Relaxed structures: Pa-3 FeS2(100) on Fd-3m Ge(100)

1 cell of FeS2(100) on 2 of Ge(100), with [001] along [001]; the film is strained by +5.0% and +5.0% in the plane and −1.3% along its normal. The learned potential PET-MAD placed the film on the substrate, for up to three pairs of terminations. DFT then relaxed up to 6 Å on each side of the interface, with the rest of the substrate held and the rest of the film rigid, and the same atoms of each slab alone.

The interface (18 Fe, 32 Ge, 4 H and 36 S atoms), relaxed in r2SCAN+rVV10:
90
Lattice="4.0008 4.0008 0 -4.0008 4.0008 0 0 0 60.48" pbc="T T F"
H -1.188 2.007 7.163
H 1.194 2.016 7.158
H -1.188 6.008 7.163
H 1.194 6.016 7.158
Ge 0.005 2.009 8.102
Ge 0.005 6.01 8.102
Ge 0.003 0.008 9.48
Ge 0.003 4.009 9.48
Ge -1.997 4.005 10.889
Ge 2.004 4.005 10.889
Ge -2 2.005 12.31
Ge 2.001 2.005 12.31
Ge 0 2 13.726
Ge 0 6.001 13.726
Ge 0 0 15.141
Ge 0 4.001 15.141
Ge -2 4.001 16.555
Ge 2 4.001 16.555
Ge -2 2 17.97
Ge 2 2 17.97
Ge 0 2 19.384
Ge 0 6.001 19.384
Ge 0 0 20.799
Ge 0 4.001 20.799
Ge -2 4.001 22.213
Ge 2 4.001 22.213
Ge -2 2 23.628
Ge 2 2 23.628
Ge 0.001 5.996 24.989
Ge 0 2.002 25.086
Ge -0.007 4.069 26.487
Ge 0.013 7.926 26.468
Ge -2.009 4.01 27.911
Ge 2.019 4.036 27.887
Ge -1.31 1.994 29.277
Ge 1.247 2.043 29.252
S -3.191 3.788 30.959
S -0.16 4.858 31.001
Fe -2.102 5.747 31.542
Fe 1.786 5.853 31.508
S 2.919 3.828 32.037
S -0.149 2.912 32.099
S -2.176 4.891 33.613
S 0.928 5.818 33.612
Fe -0.169 3.797 34.205
Fe -0.181 7.802 34.198
S -1.269 1.802 34.804
S 1.821 2.715 34.805
S -3.279 3.797 36.273
S -0.184 4.705 36.276
Fe -2.183 5.8 36.874
Fe 1.814 5.8 36.874
S -0.185 2.894 37.475
S 2.914 3.804 37.474
S -2.185 4.895 38.933
S 0.912 5.805 38.933
Fe -0.184 3.799 39.535
Fe -0.183 7.803 39.534
S -1.279 1.795 40.134
S 1.817 2.704 40.133
S -3.279 3.797 41.592
S -0.184 4.705 41.595
Fe -2.183 5.8 42.193
Fe 1.814 5.8 42.193
S -0.185 2.894 42.794
S 2.914 3.804 42.793
S -2.185 4.895 44.252
S 0.912 5.805 44.252
Fe -0.184 3.799 44.854
Fe -0.183 7.803 44.853
S -1.279 1.795 45.453
S 1.817 2.704 45.451
S -3.279 3.797 46.911
S -0.184 4.705 46.914
Fe -2.183 5.8 47.511
Fe 1.814 5.8 47.512
S -0.185 2.894 48.113
S 2.914 3.804 48.112
S -2.189 4.874 49.562
S 0.889 5.794 49.561
Fe -0.194 3.792 50.161
Fe -0.19 7.794 50.16
S -1.276 1.795 50.736
S 1.813 2.709 50.739
S -3.249 3.809 52.313
S -0.173 4.737 52.316
Fe 1.807 1.91 52.707
Fe 1.927 5.79 52.704
S -0.176 2.808 53.365
S 2.824 3.81 53.365

The strained slab of Pa-3 FeS2(100) alone (18 Fe and 36 S atoms), relaxed in r2SCAN+rVV10:
54
Lattice="4.0008 4.0008 0 -4.0008 4.0008 0 0 0 35.84" pbc="T T F"
S -3.133 3.813 6.711
S -0.147 4.822 6.711
Fe -2.137 5.693 7.367
Fe 1.732 5.821 7.368
S -0.157 2.876 7.77
S 2.922 3.804 7.769
S -2.142 4.893 9.343
S 0.932 5.816 9.344
Fe -0.151 3.801 9.929
Fe -0.156 7.809 9.927
S -1.243 1.802 10.54
S 1.846 2.718 10.54
S -3.256 3.796 12.001
S -0.161 4.703 12.004
Fe -2.16 5.798 12.601
Fe 1.837 5.798 12.602
S -0.163 2.893 13.203
S 2.936 3.803 13.201
S -2.162 4.894 14.661
S 0.934 5.804 14.661
Fe -0.162 3.797 15.263
Fe -0.161 7.801 15.261
S -1.257 1.794 15.862
S 1.839 2.703 15.86
S -3.256 3.796 17.32
S -0.161 4.703 17.323
Fe -2.16 5.798 17.92
Fe 1.837 5.798 17.921
S -0.163 2.893 18.522
S 2.936 3.803 18.52
S -2.162 4.894 19.98
S 0.934 5.804 19.98
Fe -0.162 3.797 20.582
Fe -0.161 7.801 20.58
S -1.257 1.794 21.181
S 1.839 2.703 21.179
S -3.256 3.796 22.638
S -0.161 4.703 22.642
Fe -2.16 5.798 23.239
Fe 1.837 5.798 23.24
S -0.163 2.893 23.841
S 2.936 3.803 23.839
S -2.166 4.873 25.29
S 0.911 5.792 25.289
Fe -0.171 3.791 25.889
Fe -0.168 7.792 25.888
S -1.254 1.793 26.464
S 1.836 2.707 26.467
S -3.227 3.807 28.041
S -0.151 4.736 28.043
Fe 1.829 1.908 28.434
Fe 1.95 5.789 28.432
S -0.154 2.807 29.093
S 2.847 3.808 29.093
